Relaxed structures from a DFT study of gaseous AlMe2(NMe3); name: dimethyl(trimethylamine)aluminium

They can include metastable forms and fragments. An ion may have rearranged or come apart. Learned potentials proposed many of the starting structures.

The neutral form of AlMe2(NMe3) (1 Al, 5 C, 15 H and 1 N atoms, doublet), relaxed in ωB97X-D3(BJ):
22
pbc="F F F"
Al -1.102 -0.263 0.872
C -0.539 1.129 2.173
H -0.9 2.146 1.945
H 0.558 1.185 2.306
H -0.955 0.867 3.163
C -0.449 -2.091 1.3
H -0.482 -2.805 0.46
H -1.08 -2.524 2.096
H 0.585 -2.084 1.694
C 1.478 -0.022 -0.517
N 0.054 0.219 -0.811
C -0.377 -0.624 -1.942
C -0.162 1.641 -1.134
H 1.775 0.571 0.358
H 2.108 0.26 -1.38
H 1.627 -1.085 -0.29
H -1.443 -0.447 -2.138
H -0.24 -1.681 -1.68
H 0.212 -0.391 -2.847
H 0.388 1.921 -2.05
H 0.182 2.26 -0.296
H -1.237 1.818 -1.281

The cation of AlMe2(NMe3) (1 Al, 5 C, 15 H and 1 N atoms, charge +1, singlet), relaxed in ωB97X-D3(BJ):
22
pbc="F F F"
Al -0.433 -0.3 1.054
C -0.611 1.223 2.213
H -1.416 1.9 1.879
H 0.312 1.825 2.265
H -0.855 0.905 3.239
C -0.682 -2.2 1.199
H -1.543 -2.543 0.6
H -0.879 -2.488 2.244
H 0.195 -2.774 0.857
C 1.712 0.1 -0.609
N 0.231 0.212 -0.73
C -0.262 -0.719 -1.781
C -0.143 1.611 -1.075
H 2.072 0.785 0.174
H 2.193 0.368 -1.562
H 1.985 -0.935 -0.352
H -1.358 -0.656 -1.844
H 0.027 -1.747 -1.531
H 0.17 -0.444 -2.756
H 0.289 1.883 -2.05
H 0.234 2.296 -0.305
H -1.237 1.697 -1.129

The anion of AlMe2(NMe3) (1 Al, 5 C, 15 H and 1 N atoms, charge -1, singlet), relaxed in ωB97X-D3(BJ):
22
pbc="F F F"
Al -1.556 -0.317 0.998
C -0.572 1.034 2.212
H -0.835 2.094 2.032
H 0.535 0.945 2.214
H -0.903 0.806 3.247
C -0.448 -2.012 1.413
H -0.41 -2.735 0.573
H -0.958 -2.543 2.243
H 0.592 -1.815 1.748
C 1.461 -0.041 -0.547
N 0.082 0.234 -0.915
C -0.344 -0.585 -2.039
C -0.13 1.649 -1.179
H 1.719 0.527 0.358
H 2.171 0.232 -1.36
H 1.574 -1.11 -0.319
H -1.411 -0.401 -2.233
H -0.232 -1.648 -1.779
H 0.249 -0.37 -2.957
H 0.442 1.995 -2.069
H 0.179 2.234 -0.301
H -1.205 1.827 -1.34
